Relaxed point defects in LaBi15W8O48 (P1)

Each is one defect in a periodic cell, named by the atoms that it adds and removes. Nearby atoms may have rearranged, and its site needn't be the most stable one. Unless it was free, the lattice is the bulk crystal's, which may come from another functional.

One Bi vacancy (Bi29La2O96W16, charge -4, atomic moments summing to 0.9 μB), loosely relaxed in r2SCAN+rVV10:
143
Lattice="-10.8528 0.0069 -0.0082 -0.0083 -0.0165 -10.8533 0.0105 -16.3984 -0.0247" pbc="T T T"
Bi -2.795 -15.114 -10.863
W -2.684 -4.116 -10.856
O -10.526 -14.053 -10.596
O -5.836 -10.483 -10.58
O -0.175 -10.377 -10.626
O -8.477 -5.969 -10.563
O -5.117 -14.083 -10.495
O -3.091 -5.911 -10.474
O -2.373 -2.328 -10.466
O -7.843 -2.356 -10.419
O -7.075 -12.548 -9.62
O -1.572 -12.363 -9.648
O -9.798 -3.935 -9.594
O -4.372 -3.82 -9.555
O -9.54 -8.263 -9.453
O -4.097 -8.256 -9.484
O -6.791 -8.192 -9.463
O -1.407 -8.183 -9.478
O -9.469 -16.394 -9.415
O -6.73 -16.357 -9.407
O -1.328 -16.351 -9.444
O -4.025 -0.034 -9.436
O -9.678 -12.018 -9.154
O -4.231 -11.951 -9.208
O -7.018 -4.459 -9.049
O -1.599 -4.391 -9.023
Bi -2.848 -6.915 -8.26
O -2.951 -14.126 -8.16
W -8.158 -12.309 -8.172
W -2.742 -12.308 -8.184
Bi -5.541 -9.49 -8.221
Bi -0.151 -9.478 -8.207
Bi -8.22 -7.031 -8.198
W -5.476 -4.115 -8.163
W -0.026 -4.138 -8.158
Bi -8.047 -1.232 -8.151
Bi -10.832 -15.158 -8.093
Bi -5.223 -15.163 -8.106
Bi -2.625 -1.197 -8.05
O -7.808 -10.439 -7.984
O -2.394 -10.465 -7.789
O -10.514 -5.928 -7.779
O -5.039 -5.913 -7.824
O -5.823 -2.337 -7.767
O -0.212 -2.345 -7.754
O -8.437 -14.081 -7.747
O -1.069 -12.567 -6.919
O -6.542 -12.453 -6.902
O -9.179 -3.893 -6.854
O -1.284 -16.402 -6.79
O -9.497 -8.293 -6.771
O -6.739 -8.212 -6.786
O -1.336 -8.164 -6.752
O -3.807 -3.82 -6.823
O -4.151 -0.141 -6.815
O -9.484 -16.376 -6.694
O -6.806 -16.363 -6.694
O -4.038 -8.237 -6.749
O -3.893 -12.221 -6.511
O -9.276 -11.924 -6.415
O -6.542 -4.397 -6.324
O -1.149 -4.363 -6.332
W -5.399 -12.35 -5.463
W -0.02 -12.303 -5.465
La -8.108 -9.784 -5.47
Bi -2.61 -9.483 -5.545
Bi -10.7 -6.963 -5.538
Bi -5.395 -6.997 -5.523
Bi -5.416 -1.225 -5.454
Bi -8.164 -15.102 -5.45
W -8.099 -4.126 -5.437
W -2.69 -4.095 -5.431
Bi -0.128 -1.214 -5.445
O -5.727 -10.509 -5.161
O -0.294 -10.445 -5.188
O -5.418 -14.143 -5.077
O -10.451 -14.049 -5.082
O -8.47 -5.94 -5.106
O -3.081 -5.877 -5.061
O -7.866 -2.336 -4.988
O -2.411 -2.284 -5.024
O -1.577 -12.5 -4.191
O -7.118 -12.434 -4.201
O -1.399 -8.166 -4.056
O -9.804 -3.892 -4.146
O -4.368 -3.794 -4.115
O -9.423 -16.38 -4.001
O -6.756 -16.371 -4.001
O -9.522 -8.3 -4.046
O -6.785 -8.214 -4.046
O -4.102 -8.224 -4.044
O -4.125 -0.133 -3.929
O -1.237 -0.048 -3.91
O -4.234 -12.16 -3.785
O -9.697 -11.958 -3.703
O -7.013 -4.39 -3.602
O -1.602 -4.335 -3.595
Bi -5.251 -15.123 -2.855
Bi -10.811 -15.133 -2.789
W -2.715 -12.302 -2.768
Bi -5.528 -9.473 -2.777
Bi -0.149 -9.472 -2.798
Bi -8.214 -7.03 -2.792
Bi -2.838 -6.913 -2.826
Bi -8.047 -1.25 -2.753
Bi -2.632 -1.238 -2.799
W -8.181 -12.267 -2.732
W -5.464 -4.101 -2.716
W -0.029 -4.124 -2.716
O -2.434 -10.46 -2.483
O -7.789 -10.419 -2.504
O -10.513 -5.917 -2.387
O -5.045 -5.901 -2.42
O -8.439 -14.065 -2.347
O -2.922 -14.087 -2.302
O -5.769 -2.312 -2.26
O -0.229 -2.339 -2.231
O -6.519 -12.488 -1.468
O -1.041 -12.424 -1.499
O -9.504 -8.262 -1.365
O -6.729 -8.188 -1.369
O -9.164 -3.894 -1.432
O -3.787 -3.848 -1.401
O -9.531 -16.392 -1.293
O -4.071 -16.393 -1.269
O -1.372 -16.355 -1.266
O -6.81 -16.349 -1.289
O -4.03 -8.235 -1.317
O -1.344 -8.158 -1.337
O -3.889 -12.009 -1.055
O -9.235 -11.923 -0.97
O -6.529 -4.407 -0.895
O -1.137 -4.418 -0.901
Bi -8.244 -15.101 -0.055
Bi -2.599 -9.456 -0.1
Bi -5.393 -6.986 -0.089
Bi -10.702 -6.947 -0.114
W -5.384 -12.278 -0.043
W -0.008 -12.245 -0.021
La -8.165 -9.745 -0.027
W -8.089 -4.139 -0.014
Bi -0.118 -1.251 -0.006
Bi -5.508 -1.219 -0.025

One W vacancy (Bi30La2O96W15, charge -6), loosely relaxed in r2SCAN+rVV10:
143
Lattice="-10.8528 0.0069 -0.0082 -0.0083 -0.0165 -10.8533 0.0105 -16.3984 -0.0247" pbc="T T T"
Bi -8.221 -15.092 -10.851
W -8.118 -4.143 -10.857
W -2.678 -4.123 -10.859
W -10.759 -12.211 -10.84
O -5.632 -10.445 -10.716
O -5.045 -14.157 -10.566
O -10.518 -14.069 -10.459
O -8.505 -5.939 -10.537
O -3.039 -5.901 -10.474
O -2.425 -2.315 -10.45
La -8.092 -10.05 -10.446
O -7.82 -2.352 -10.392
O -7.088 -12.464 -9.982
O -1.678 -12.419 -9.645
O -9.798 -3.872 -9.563
O -4.378 -3.829 -9.562
O -1.318 -16.396 -9.508
O -1.393 -8.264 -9.451
O -4.111 -8.206 -9.451
O -6.748 -8.137 -9.457
O -9.501 -0.075 -9.479
O -6.738 -16.37 -9.446
O -9.564 -8.32 -9.421
O -4.019 -0.015 -9.438
O -9.997 -11.572 -9.322
O -4.352 -12.074 -9.058
O -7.009 -4.446 -9.033
O -1.604 -4.349 -9.017
Bi -5.289 -15.066 -8.286
Bi -10.663 -14.986 -8.301
W -2.774 -12.286 -8.214
Bi -8.222 -7.061 -8.178
Bi -2.845 -6.968 -8.224
W -5.464 -4.098 -8.152
Bi -8.061 -1.209 -8.164
Bi -2.579 -1.231 -8.203
Bi -5.616 -9.51 -8.117
Bi -0.142 -9.494 -8.091
W -0.039 -4.115 -8.141
O -8.573 -14.357 -8.04
O -7.747 -10.141 -8.038
O -2.972 -14.12 -7.865
O -2.443 -10.492 -7.794
O -10.516 -5.886 -7.791
O -5.006 -5.861 -7.784
O -5.79 -2.293 -7.769
O -0.286 -2.296 -7.742
O -1.053 -12.553 -6.94
O -6.795 -16.271 -6.765
O -6.342 -12.839 -6.823
O -9.202 -3.824 -6.849
O -3.789 -3.766 -6.825
O -9.548 -16.397 -6.745
O -4.111 -16.357 -6.739
O -1.417 -16.399 -6.696
O -9.527 -8.267 -6.746
O -4.019 -8.194 -6.663
O -1.348 -8.174 -6.681
O -6.702 -8.109 -6.741
O -3.742 -12.165 -6.337
O -6.55 -4.352 -6.331
O -1.145 -4.342 -6.321
O -9.262 -12.074 -6.193
Bi -8.254 -14.716 -5.993
La -8.109 -9.884 -5.655
Bi -2.767 -15.118 -5.483
W -5.319 -12.366 -5.466
W -0.037 -12.3 -5.465
Bi -5.559 -1.165 -5.46
Bi -0.033 -1.206 -5.457
Bi -2.635 -9.468 -5.432
Bi -10.706 -7.007 -5.412
Bi -5.384 -6.981 -5.417
W -8.106 -4.106 -5.445
W -2.692 -4.076 -5.428
O -5.764 -10.548 -5.322
O -0.312 -10.458 -5.222
O -10.605 -14.14 -5.105
O -8.469 -5.902 -5.142
O -3.088 -5.851 -5.066
O -7.851 -2.281 -5.038
O -2.394 -2.292 -4.961
O -5.061 -14.154 -4.893
O -7.107 -12.515 -4.249
O -1.581 -12.487 -4.084
O -9.786 -3.861 -4.143
O -4.387 -3.781 -4.13
O -6.683 -16.371 -3.978
O -1.319 -16.337 -4.023
O -9.515 -8.336 -4.034
O -6.787 -8.289 -4.02
O -4.098 -8.241 -3.997
O -1.401 -8.167 -4.004
O -9.499 -0.019 -3.975
O -4.005 -0.037 -4.003
O -9.724 -12.06 -3.62
O -4.231 -12.014 -3.645
O -1.587 -4.373 -3.591
O -7.037 -4.323 -3.612
Bi -10.707 -15.064 -2.833
Bi -5.295 -15.074 -2.782
W -8.145 -12.302 -2.781
Bi -2.831 -6.928 -2.77
Bi -2.594 -1.262 -2.767
Bi -8.068 -1.18 -2.801
Bi -5.557 -9.501 -2.666
Bi -8.211 -7.16 -2.715
W -5.476 -4.095 -2.73
W -0.022 -4.123 -2.721
W -2.739 -12.293 -2.6
Bi -0.154 -9.534 -2.634
O -7.766 -10.508 -2.455
O -5.081 -5.888 -2.464
O -3.053 -14.179 -2.428
O -2.372 -10.424 -2.409
O -10.499 -5.899 -2.376
O -8.37 -14.093 -2.29
O -0.291 -2.303 -2.332
O -5.7 -2.301 -2.24
O -6.321 -12.535 -1.666
O -1.349 -16.349 -1.35
O -1.097 -12.663 -1.44
O -3.776 -3.882 -1.41
O -9.211 -3.828 -1.397
O -9.514 -16.361 -1.299
O -6.825 -16.373 -1.254
O -9.507 -8.349 -1.287
O -6.739 -8.229 -1.312
O -4.055 -8.223 -1.323
O -1.387 -8.128 -1.324
O -4.074 -0.054 -1.276
O -9.197 -11.996 -0.96
O -3.734 -12.073 -0.944
O -6.568 -4.39 -0.912
O -1.117 -4.354 -0.895
O -0.484 -10.395 -0.278
Bi -2.79 -15.074 -0.14
Bi -2.649 -9.559 -0.125
Bi -10.719 -7.034 -0.053
Bi -5.52 -1.261 -0.059
Bi -0.08 -1.233 -0.063
W -5.54 -12.32 -0.026
Bi -5.4 -7.011 -0.031

One W vacancy (Bi30La2O96W15, charge -5, atomic moments summing to 0.8 μB), loosely relaxed in r2SCAN+rVV10:
143
Lattice="-10.8528 0.0069 -0.0082 -0.0083 -0.0165 -10.8533 0.0105 -16.3984 -0.0247" pbc="T T T"
W -2.688 -4.139 -10.852
Bi -8.221 -15.099 -10.847
W -10.738 -12.202 -10.838
O -5.58 -10.41 -10.813
W -8.123 -4.14 -10.843
La -8.074 -9.958 -10.655
O -5.061 -14.131 -10.551
O -8.495 -5.943 -10.507
O -3.075 -5.922 -10.467
O -10.506 -14.047 -10.441
O -7.824 -2.348 -10.39
O -2.417 -2.338 -10.442
O -7.068 -12.348 -9.949
O -1.65 -12.377 -9.637
O -9.804 -3.87 -9.552
O -4.383 -3.838 -9.553
O -4.015 -16.404 -9.463
O -1.324 -16.395 -9.508
O -1.379 -8.255 -9.459
O -9.5 -0.07 -9.476
O -6.744 -16.367 -9.446
O -9.534 -8.325 -9.422
O -6.77 -8.223 -9.42
O -4.119 -8.232 -9.432
O -9.961 -11.52 -9.348
O -4.33 -12.033 -9.08
O -7.022 -4.433 -9.017
O -1.603 -4.395 -9.016
Bi -5.3 -15.062 -8.279
Bi -10.657 -14.985 -8.289
W -2.765 -12.267 -8.216
Bi -8.226 -7.045 -8.179
Bi -2.815 -6.971 -8.241
Bi -8.057 -1.218 -8.166
Bi -2.589 -1.226 -8.2
Bi -5.475 -9.499 -8.134
Bi -0.109 -9.508 -8.109
W -5.471 -4.104 -8.144
W -0.044 -4.129 -8.134
O -8.573 -14.349 -8.022
O -7.831 -10.2 -8.028
O -2.971 -14.096 -7.876
O -2.455 -10.467 -7.784
O -10.492 -5.905 -7.795
O -5.029 -5.881 -7.789
O -5.793 -2.297 -7.759
O -0.313 -2.32 -7.73
O -1.044 -12.523 -6.94
O -6.797 -16.28 -6.765
O -6.341 -12.792 -6.843
O -6.741 -8.232 -6.762
O -9.212 -3.832 -6.832
O -3.796 -3.78 -6.824
O -4.113 -16.352 -6.743
O -1.421 -16.403 -6.696
O -9.508 -8.29 -6.741
O -4.049 -8.247 -6.711
O -1.354 -8.165 -6.691
O -9.562 -0.008 -6.718
O -3.745 -12.142 -6.341
O -6.551 -4.358 -6.32
O -1.161 -4.393 -6.323
O -9.256 -12.004 -6.191
Bi -8.257 -14.74 -5.976
Bi -2.769 -15.117 -5.485
W -5.325 -12.355 -5.473
W -0.023 -12.282 -5.467
La -8.124 -9.843 -5.464
Bi -5.396 -7.023 -5.453
Bi -5.559 -1.169 -5.464
Bi -0.04 -1.213 -5.454
Bi -2.601 -9.489 -5.44
Bi -10.708 -7.004 -5.434
W -8.107 -4.108 -5.435
W -2.703 -4.096 -5.427
O -5.773 -10.545 -5.264
O -0.322 -10.435 -5.203
O -10.589 -14.118 -5.12
O -8.46 -5.91 -5.128
O -3.142 -5.87 -5.077
O -7.848 -2.286 -5.029
O -2.396 -2.318 -4.96
O -5.069 -14.144 -4.91
O -7.108 -12.525 -4.25
O -1.568 -12.471 -4.082
O -9.789 -3.868 -4.131
O -4.392 -3.795 -4.115
O -6.685 -16.371 -3.98
O -1.322 -16.341 -4.026
O -9.508 -8.313 -4.022
O -6.783 -8.267 -4
O -4.1 -8.237 -4.019
O -1.399 -8.152 -4.013
O -9.505 -0.018 -3.977
O -4.007 -0.031 -4.008
O -9.715 -12.044 -3.626
O -4.221 -12.02 -3.639
O -1.587 -4.418 -3.6
O -7.044 -4.33 -3.598
Bi -10.718 -15.069 -2.831
Bi -5.3 -15.075 -2.793
W -8.143 -12.32 -2.78
Bi -2.839 -6.914 -2.792
Bi -2.601 -1.258 -2.764
Bi -8.07 -1.179 -2.803
Bi -5.523 -9.505 -2.67
Bi -8.216 -7.12 -2.716
W -5.484 -4.098 -2.718
W -0.031 -4.138 -2.717
W -2.734 -12.309 -2.602
Bi -0.177 -9.534 -2.639
O -7.762 -10.497 -2.478
O -3.031 -14.181 -2.436
O -2.374 -10.408 -2.413
O -10.483 -5.91 -2.368
O -5.103 -5.895 -2.431
O -8.378 -14.104 -2.313
O -0.316 -2.325 -2.324
O -5.714 -2.304 -2.234
O -6.341 -12.543 -1.654
O -1.076 -12.643 -1.434
O -3.784 -3.885 -1.401
O -9.222 -3.839 -1.38
O -9.522 -16.353 -1.295
O -6.828 -16.367 -1.256
O -1.355 -16.351 -1.348
O -9.493 -8.34 -1.286
O -6.749 -8.235 -1.306
O -4.054 -8.213 -1.327
O -1.384 -8.115 -1.339
O -4.08 -0.047 -1.277
O -9.175 -11.999 -0.972
O -3.716 -12.076 -0.948
O -6.574 -4.392 -0.896
O -1.135 -4.392 -0.895
O -0.459 -10.373 -0.299
Bi -2.625 -9.589 -0.169
Bi -2.796 -15.077 -0.128
Bi -10.723 -7.03 -0.057
Bi -5.524 -1.257 -0.061
Bi -0.085 -1.23 -0.059
W -5.54 -12.296 -0.026
Bi -5.399 -7.026 -0.038

One interstitial O atom (Bi30La2O97W16, charge -2), loosely relaxed in r2SCAN+rVV10:
145
Lattice="-10.8528 0.0069 -0.0082 -0.0083 -0.0165 -10.8533 0.0105 -16.3984 -0.0247" pbc="T T T"
W -10.824 -12.278 -10.874
La -8.146 -9.832 -10.859
W -2.696 -4.116 -10.859
W -5.505 -12.34 -10.764
O -8.496 -5.931 -10.557
O -5.089 -14.186 -10.494
O -10.414 -14.049 -10.45
O -5.801 -10.489 -10.495
O -0.39 -10.497 -10.502
O -3.087 -5.898 -10.484
O -7.816 -2.327 -10.454
O -2.411 -2.303 -10.452
O -9.195 -11.84 -9.631
O -9.787 -3.853 -9.561
O -1.323 -16.359 -9.486
O -9.526 -8.285 -9.476
O -6.816 -8.232 -9.454
O -1.412 -8.171 -9.465
O -4.373 -3.82 -9.545
O -9.462 -0.042 -9.451
O -4.037 -0.027 -9.451
O -1.459 -12.627 -9.391
O -4.131 -8.23 -9.442
O -6.752 -0.01 -9.447
O -6.835 -12.638 -9.332
O -4.15 -12.042 -9.166
O -7.023 -4.393 -9.045
O -1.601 -4.361 -9.029
Bi -5.342 -15.084 -8.283
Bi -10.723 -15.11 -8.247
Bi -5.55 -9.496 -8.194
Bi -0.14 -9.484 -8.181
Bi -8.216 -7.019 -8.208
Bi -2.842 -6.922 -8.246
W -5.473 -4.121 -8.154
W -0.038 -4.114 -8.153
Bi -8.045 -1.295 -8.222
Bi -2.63 -1.26 -8.236
W -2.694 -12.315 -8.111
W -8.299 -12.31 -8.044
O -8.438 -14.177 -7.853
O -7.787 -10.497 -7.855
O -3.134 -14.134 -7.769
O -2.315 -10.49 -7.843
O -10.517 -5.89 -7.807
O -5.059 -5.909 -7.836
O -5.751 -2.314 -7.719
O -0.301 -2.303 -7.725
O -10.293 -12.319 -7.627
O -1.38 -16.389 -6.765
O -6.51 -12.67 -6.824
O -9.5 -8.218 -6.777
O -6.735 -8.189 -6.783
O -3.801 -3.855 -6.818
O -9.222 -3.84 -6.823
O -4.027 -8.266 -6.723
O -1.341 -8.159 -6.745
O -9.53 -0.045 -6.739
O -6.827 -0.006 -6.732
O -4.106 -0.027 -6.73
O -1.495 -12.654 -6.506
O -3.959 -11.907 -6.468
O -6.571 -4.398 -6.34
O -1.144 -4.372 -6.326
O -8.737 -12.113 -6.056
W -10.676 -12.326 -5.73
Bi -8.219 -15.122 -5.566
Bi -2.788 -15.086 -5.576
W -5.397 -12.314 -5.467
Bi -2.598 -9.487 -5.547
Bi -5.395 -7.008 -5.501
Bi -10.722 -6.936 -5.519
Bi -5.504 -1.27 -5.516
Bi -0.101 -1.29 -5.517
O -0.058 -10.508 -5.428
La -8.188 -9.721 -5.428
W -8.111 -4.121 -5.434
W -2.688 -4.113 -5.427
O -10.491 -14.118 -5.215
O -5.007 -14.114 -5.058
O -5.902 -10.556 -5.101
O -8.499 -5.917 -5.099
O -3.066 -5.897 -5.05
O -7.82 -2.318 -5.003
O -2.398 -2.301 -5.014
O -1.286 -16.386 -4.05
O -9.797 -3.845 -4.131
O -4.369 -3.812 -4.126
O -6.718 -16.357 -4.046
O -6.936 -12.697 -4.035
O -1.432 -12.412 -3.957
O -4.094 -8.273 -4.048
O -9.561 -8.246 -4.007
O -6.786 -8.184 -4.016
O -1.398 -8.217 -4.043
O -9.441 0.001 -4.024
O -4.015 -0.022 -4.015
O -9.628 -12.085 -3.834
O -4.181 -11.976 -3.756
O -7.017 -4.393 -3.612
O -1.601 -4.359 -3.593
Bi -10.746 -15.116 -2.838
Bi -5.272 -15.099 -2.843
W -8.185 -12.331 -2.782
Bi -5.544 -9.483 -2.764
Bi -8.218 -7.024 -2.753
Bi -2.851 -6.943 -2.819
Bi -8.028 -1.251 -2.799
Bi -2.598 -1.265 -2.804
W -2.716 -12.274 -2.73
Bi -0.135 -9.459 -2.741
W -5.464 -4.112 -2.731
W -0.037 -4.116 -2.717
O -7.78 -10.488 -2.59
O -3.027 -14.111 -2.411
O -10.508 -5.892 -2.378
O -5.036 -5.901 -2.424
O -8.512 -14.106 -2.297
O -2.403 -10.484 -2.257
O -5.757 -2.302 -2.303
O -0.304 -2.298 -2.297
O -9.21 -3.832 -1.411
O -3.8 -3.833 -1.397
O -9.537 -16.383 -1.326
O -6.808 -16.366 -1.328
O -1.376 -16.342 -1.342
O -9.526 -8.311 -1.345
O -6.751 -8.219 -1.346
O -4.05 -8.237 -1.303
O -1.338 -8.201 -1.306
O -4.101 -0.016 -1.311
O -1.245 -12.627 -1.232
O -6.765 -12.495 -1.219
O -9.506 -11.848 -1.238
O -4.052 -12.097 -1.019
O -6.556 -4.396 -0.919
O -1.144 -4.368 -0.898
Bi -8.203 -15.103 -0.08
Bi -2.839 -15.083 -0.121
Bi -2.655 -9.489 -0.064
Bi -10.722 -6.975 -0.072
Bi -5.41 -7.005 -0.068
Bi -5.522 -1.268 -0.09
Bi -0.106 -1.252 -0.087
W -8.102 -4.117 -0.024

One interstitial La atom (Bi30La3O96W16, charge +3), loosely relaxed in r2SCAN+rVV10:
145
Lattice="-10.8528 0.0069 -0.0082 -0.0083 -0.0165 -10.8533 0.0105 -16.3984 -0.0247" pbc="T T T"
O -8.011 -2.128 -10.772
O -5.544 -10.561 -10.61
O -0.548 -10.589 -10.59
O -5.303 -14.201 -10.527
O -10.574 -14.094 -10.496
O -3.152 -5.834 -10.523
O -2.263 -2.306 -10.477
O -8.213 -5.75 -10.285
O -7.155 -12.405 -9.662
O -9.693 -8.773 -9.686
O -1.707 -12.637 -9.64
O -6.64 -8.427 -9.554
O -1.317 -16.348 -9.453
O -4.085 -8.191 -9.476
O -1.447 -8.171 -9.484
O -4.177 -3.67 -9.544
O -9.46 -16.384 -9.416
O -6.763 -16.354 -9.439
O -9.64 -3.763 -9.372
O -4.045 -0.011 -9.443
O -4.395 -12.296 -9.078
O -9.778 -11.991 -9.11
O -1.516 -4.418 -9.089
O -6.842 -3.691 -9.147
Bi -0.414 -9.709 -8.269
Bi -2.795 -6.919 -8.252
Bi -10.799 -15.119 -8.205
Bi -5.325 -15.142 -8.214
W -2.804 -12.389 -8.236
W -8.225 -12.258 -8.217
Bi -5.284 -9.576 -8.231
Bi -8.306 -8.17 -8.157
Bi -8.08 -1.179 -8.159
Bi -2.634 -1.234 -8.189
O -7.912 -10.315 -8.054
W -0.085 -4.061 -8.093
W -5.238 -3.794 -8.128
O -2.619 -10.506 -8.032
La -8.004 -5.277 -7.957
O -8.427 -14.027 -7.852
O -5.503 -5.651 -7.911
O -10.358 -5.841 -7.777
O -2.926 -14.169 -7.725
O -0.408 -2.282 -7.714
O -5.444 -2.02 -7.7
O -1.088 -12.408 -6.962
O -6.581 -12.317 -6.887
O -4.063 -8.163 -6.79
O -1.424 -8.155 -6.798
O -3.747 -3.895 -6.838
O -4.082 -16.389 -6.7
O -1.366 -16.361 -6.715
O -6.833 -16.325 -6.722
O -6.64 -8.478 -6.67
O -9.283 -3.643 -6.679
O -9.519 -0.014 -6.724
O -9.726 -8.732 -6.601
O -3.859 -12.089 -6.407
O -9.284 -11.92 -6.393
O -6.635 -3.902 -6.36
O -1.141 -4.441 -6.343
Bi -2.771 -15.125 -5.486
W -5.391 -12.324 -5.499
W -0.032 -12.27 -5.513
Bi -2.675 -9.394 -5.465
Bi -10.688 -7.086 -5.549
Bi -5.482 -7.025 -5.492
O -8.278 -5.824 -5.476
Bi -0.081 -1.258 -5.452
Bi -8.23 -15.117 -5.447
W -2.639 -4.124 -5.382
Bi -5.517 -1.183 -5.427
O -10.618 -14.062 -5.163
O -5.24 -14.14 -5.179
La -8.063 -9.918 -5.243
W -8.107 -3.91 -5.234
O -0.388 -10.501 -5.058
O -5.674 -10.547 -4.983
O -3.116 -5.872 -5.01
O -2.359 -2.313 -5.028
O -7.942 -2.11 -4.869
O -1.685 -12.553 -4.251
O -7.157 -12.568 -4.247
O -4.359 -3.732 -4.173
O -4.089 -8.186 -4.063
O -1.391 -8.156 -4.065
O -9.746 -3.972 -4.07
O -9.483 -16.355 -4.01
O -1.316 -16.389 -4.014
O -6.774 -16.254 -3.985
O -9.485 -8.296 -4.021
O -6.756 -8.2 -4.008
O -4.046 -0.024 -3.988
O -4.34 -12.25 -3.655
O -9.743 -12.055 -3.696
O -1.596 -4.371 -3.613
O -7.009 -4.306 -3.613
Bi -10.821 -15.112 -2.771
Bi -5.294 -15.099 -2.777
W -2.751 -12.372 -2.813
W -8.202 -12.343 -2.796
Bi -0.15 -9.478 -2.793
Bi -5.434 -9.446 -2.766
Bi -2.835 -6.831 -2.816
Bi -2.62 -1.282 -2.76
Bi -8.194 -7.053 -2.741
W -0.046 -4.193 -2.671
W -5.407 -4.013 -2.744
Bi -8.075 -1.16 -2.679
O -7.796 -10.48 -2.631
O -2.873 -14.201 -2.412
O -2.465 -10.548 -2.447
O -10.576 -5.989 -2.391
O -5.011 -5.802 -2.435
O -8.435 -14.101 -2.328
O -0.246 -2.365 -2.259
O -5.712 -2.206 -2.342
O -1.033 -12.589 -1.538
O -6.555 -12.454 -1.463
O -9.425 -8.31 -1.383
O -6.724 -8.169 -1.388
O -9.239 -4.015 -1.398
O -3.75 -3.737 -1.445
O -1.36 -16.391 -1.31
O -9.537 -16.33 -1.297
O -6.775 -16.258 -1.303
O -1.322 -8.188 -1.307
O -4.044 -8.141 -1.341
O -4.088 -0.032 -1.298
O -3.807 -12.259 -0.975
O -9.285 -11.938 -0.968
O -6.501 -4.255 -0.955
O -1.115 -4.449 -0.925
La -7.958 -9.89 -0.194
Bi -2.768 -15.147 -0.101
W -5.364 -12.377 -0.092
W -0.024 -12.313 -0.09
Bi -2.705 -9.461 -0.144
Bi -10.692 -7.099 -0.1
Bi -5.425 -6.951 -0.052
W -2.649 -4.077 -0.052
W -8.039 -3.96 -0.083
Bi -5.542 -1.213 -0.08
Bi -8.216 -15.078 -0.034
Bi -0.057 -1.281 -0.049
